Relaxed crystal structures

Cu3HgTeI3 (R3m), relaxed in r2SCAN:
{"group": "R3m", "cell": {"a": 8.678, "c": 10.944}, "sites": [["Hg", "3a", 0, 0, 0], ["Te", "3a", 0, 0, 0.2432], ["Cu", "9b", 0.1638, -0.1638, 0.2881], ["I", "9b", -0.1728, 0.1728, -0.1315]]}

CuMgHgAlTe4 (I-4), relaxed in r2SCAN:
{"group": "I-4", "cell": {"a": 6.313, "c": 12.363}, "sites": [["Cu", "2a", 0, 0, 0], ["Hg", "2b", 0, 0, 0.5], ["Al", "2c", 0, 0.5, 0.25], ["Mg", "2d", 0, 0.5, 0.75], ["Te", "8g", 0.2208, 0.2437, 0.1246]]}

CuHgBeAlTe4 (I-4), relaxed in r2SCAN:
{"group": "I-4", "cell": {"a": 6.032, "c": 12.261}, "sites": [["Cu", "2a", 0, 0, 0], ["Hg", "2b", 0, 0, 0.5], ["Al", "2c", 0, 0.5, 0.25], ["Be", "2d", 0, 0.5, 0.75], ["Te", "8g", 0.2441, 0.2202, 0.133]]}

CuHgBe2AlTe5 (C222), relaxed in r2SCAN:
{"group": "C222", "cell": {"a": 5.965, "b": 29.785, "c": 6.034}, "sites": [["Be", "2a", 0, 0, 0], ["Be", "2c", 0.5, 0, 0.5], ["Cu", "4g", 0, 0.5948, 0], ["Al", "4h", 0, 0.097, 0.5], ["Hg", "4g", 0, 0.1982, 0], ["Be", "4h", 0, 0.6986, 0.5], ["Te", "8l", 0.2515, 0.045, 0.2429], ["Te", "8l", 0.2828, 0.1461, 0.7347], ["Te", "4k", 0.25, 0.25, 0.2962]]}

Cu3Hg3Be3Al2BTe12 (I-4), relaxed in r2SCAN:
{"group": "I-4", "cell": {"a": 5.943, "c": 36.655}, "sites": [["B", "2a", 0, 0, 0], ["Be", "2b", 0, 0, 0.5], ["Hg", "4f", 0, 0.5, 0.08], ["Cu", "4f", 0, 0.5, 0.9206], ["Be", "4e", 0, 0, 0.1643], ["Al", "4e", 0, 0, 0.6657], ["Cu", "2c", 0, 0.5, 0.25], ["Hg", "2d", 0, 0.5, 0.75], ["Te", "8g", 0.2522, 0.2187, 0.0348], ["Te", "8g", 0.2594, 0.777, 0.1252], ["Te", "8g", 0.218, 0.2538, 0.2047]]}

CuHgBeGaTe4 (I-4), relaxed in r2SCAN:
{"group": "I-4", "cell": {"a": 6.021, "c": 12.295}, "sites": [["Cu", "2a", 0, 0, 0], ["Hg", "2b", 0, 0, 0.5], ["Ga", "2c", 0, 0.5, 0.25], ["Be", "2d", 0, 0.5, 0.75], ["Te", "8g", 0.245, 0.2192, 0.1322]]}

CuHgBe2AlTe5 (C222), relaxed in SCAN:
{"group": "C222", "cell": {"a": 5.917, "b": 30.269, "c": 5.922}, "sites": [["Hg", "2a", 0, 0, 0], ["Hg", "2c", 0.5, 0, 0.5], ["Cu", "4g", 0, 0.6115, 0], ["Al", "4h", 0, 0.1085, 0.5], ["Be", "4g", 0, 0.2049, 0], ["Be", "4h", 0, 0.7053, 0.5], ["Te", "8l", 0.2597, 0.0605, 0.2402], ["Te", "8l", 0.2548, 0.1605, 0.7539], ["Te", "4k", 0.25, 0.25, 0.2471]]}

Cu2Hg2Be3SiTe8 (C2), relaxed in r2SCAN:
{"group": "C2", "cell": {"a": 8.394, "b": 12.197, "c": 8.391, "beta": 90.01}, "sites": [["Si", "2a", 0, 0, 0], ["Be", "2a", 0, 0.4953, 0], ["Be", "2b", 0, 0.0093, 0.5], ["Be", "2b", 0, 0.5049, 0.5], ["Cu", "4c", 0.2448, 0.2528, 0.7504], ["Hg", "4c", 0.2261, 0.2514, 0.2646], ["Te", "4c", 0.2534, 0.119, 0.9861], ["Te", "4c", 0.987, 0.8816, 0.7458], ["Te", "4c", 0.7497, 0.1133, 0.478], ["Te", "4c", 0.4779, 0.8956, 0.2509]]}

CuHgBeAlTe4 (Pc), relaxed in r2SCAN:
{"group": "Pn", "cell": {"a": 8.567, "b": 7.358, "c": 7.052, "beta": 90.04}, "sites": [["Hg", "2a", 0, 0.8385, 0], ["Be", "2a", 0.5009, 0.8235, -0.0065], ["Cu", "2a", 0.2513, 0.3369, -0.0037], ["Al", "2a", 0.7489, 0.3288, -0.0067], ["Te", "2a", 0.9943, 0.8536, 0.4004], ["Te", "2a", 0.505, 0.8051, 0.3437], ["Te", "2a", 0.2269, 0.3366, 0.3611], ["Te", "2a", 0.7735, 0.3365, 0.3672]]}
